Relaxed point defects in Mn4Co3 (R-3)

Each is one defect in a periodic cell, named by the atoms that it adds and removes. Nearby atoms may have rearranged, and its site needn't be the most stable one. Unless it was free, the lattice is the bulk crystal's, which may come from another functional.

One Mn vacancy (Co30Mn39, net moment 139 μB), relaxed in r2SCAN:
69
Lattice="-5.378 -3.105 8.3094 0 6.21 8.3094 -5.378 3.105 -8.3094" pbc="T T T"
Mn -5.378 3.105 -5.846
Mn -5.378 3.105 -3.345
Mn -6.951 1.288 -2.478
Mn -3.018 2.651 -2.478
Mn -6.165 5.376 -2.478
Co -4.627 0.903 -1.685
Co -7.66 3.556 -1.685
Co -3.847 4.856 -1.685
Mn -2.386 0.462 -0.859
Mn -9.163 1.836 -0.859
Mn -4.585 7.017 -0.859
Mn -5.378 3.105 -0.834
Co -6.914 1.352 0.016
Co -3.092 2.651 0.016
Co -6.128 5.311 0.016
Mn -4.602 0.829 0.808
Mn -7.737 3.571 0.808
Mn -3.795 4.915 0.808
Co -2.318 0.455 1.655
Co -9.203 1.78 1.655
Mn -5.378 3.105 1.662
Co -4.613 7.08 1.655
Mn -6.954 1.289 2.518
Mn -3.017 2.648 2.518
Mn -6.163 5.378 2.518
Co -8.476 -0.448 3.333
Co -4.629 0.902 3.309
Co -0.752 2.199 3.333
Co -7.66 3.558 3.309
Co -3.845 4.855 3.309
Co -6.906 7.565 3.333
Mn -2.367 0.456 4.131
Mn -9.177 1.822 4.131
Mn -4.589 7.037 4.131
Mn -6.167 -0.827 4.178
Mn -5.378 3.105 4.155
Mn -1.579 4.388 4.178
Mn -8.389 5.754 4.178
Co -3.85 -1.355 4.977
Co -6.911 1.355 5.001
Co -3.096 2.652 5.001
Co -10.004 4.011 4.977
Co -6.127 5.308 5.001
Co -2.28 6.658 4.977
Mn -4.593 0.832 5.791
Mn -7.739 3.562 5.791
Mn -3.802 4.921 5.791
Mn -5.378 3.105 6.648
Co -6.143 -0.87 6.654
Co -1.553 4.43 6.654
Co -8.438 5.755 6.654
Mn -6.961 1.295 7.502
Mn -3.019 2.639 7.502
Mn -6.154 5.381 7.502
Co -4.628 0.899 8.293
Co -7.664 3.558 8.293
Co -3.842 4.858 8.293
Mn -5.378 3.105 9.143
Mn -6.171 -0.807 9.168
Mn -1.593 4.374 9.168
Mn -8.37 5.748 9.168
Co -6.909 1.354 9.994
Co -3.096 2.654 9.994
Co -6.129 5.307 9.994
Mn -4.591 0.834 10.787
Mn -7.738 3.559 10.787
Mn -3.805 4.922 10.787
Mn -5.378 3.105 11.655
Mn -5.378 3.105 14.155

One Co vacancy (Co29Mn40, net moment 129.3 μB), relaxed in r2SCAN:
69
Lattice="-5.378 -3.105 8.3094 0 6.21 8.3094 -5.378 3.105 -8.3094" pbc="T T T"
Mn -5.411 3.199 -5.787
Mn -5.355 3.037 -3.285
Mn -6.954 1.285 -2.471
Mn -3.013 2.64 -2.465
Mn -6.167 5.381 -2.542
Co -4.623 0.888 -1.672
Co -7.656 3.558 -1.687
Co -3.854 4.857 -1.689
Mn -2.362 0.457 -0.858
Mn -9.173 1.824 -0.859
Mn -4.6 7.037 -0.854
Mn -5.373 3.101 -0.83
Mn -0.001 0.006 0.009
Co -6.904 1.352 0.018
Co -3.087 2.653 0.033
Co -6.129 5.306 0.005
Mn -4.593 0.823 0.809
Mn -7.74 3.568 0.808
Mn -3.805 4.932 0.806
Co -2.304 0.433 1.618
Co -9.195 1.754 1.616
Co -4.636 7.131 1.65
Mn -5.353 3.1 1.669
Mn -6.958 1.288 2.52
Mn -2.92 2.63 2.549
Mn -6.163 5.384 2.511
Co -8.485 -0.441 3.344
Co -4.614 0.908 3.305
Co -7.676 3.555 3.304
Co -3.836 4.846 3.303
Co -6.903 7.575 3.339
Mn -2.33 0.5 4.119
Mn -9.237 1.833 4.111
Mn -5.387 3.105 4.15
Mn -4.591 7.033 4.131
Mn -6.164 -0.823 4.179
Mn -1.559 4.339 4.153
Mn -8.386 5.758 4.173
Co -3.839 -1.345 4.965
Co -6.924 1.354 5.002
Co -3.13 2.665 5.022
Co -9.99 4.039 4.984
Co -6.128 5.306 5.004
Co -2.281 6.652 4.964
Mn -4.596 0.825 5.793
Mn -7.747 3.563 5.791
Mn -3.793 4.923 5.788
Co -6.129 -0.9 6.677
Mn -5.384 3.106 6.65
Co -1.532 4.452 6.655
Co -8.471 5.763 6.669
Mn -6.964 1.286 7.498
Mn -3.009 2.642 7.501
Mn -6.165 5.38 7.502
Co -4.631 0.899 8.298
Co -7.666 3.561 8.29
Co -3.847 4.853 8.287
Mn -5.377 3.106 9.14
Mn -6.161 -0.824 9.22
Mn -1.582 4.387 9.161
Mn -8.393 5.752 9.166
Co -6.926 1.385 9.965
Co -3.103 2.646 9.992
Co -6.131 5.308 9.991
Mn -4.648 0.779 10.8
Mn -7.752 3.572 10.781
Mn -3.797 4.922 10.783
Mn -5.383 3.102 11.633
Mn -5.379 3.115 14.13
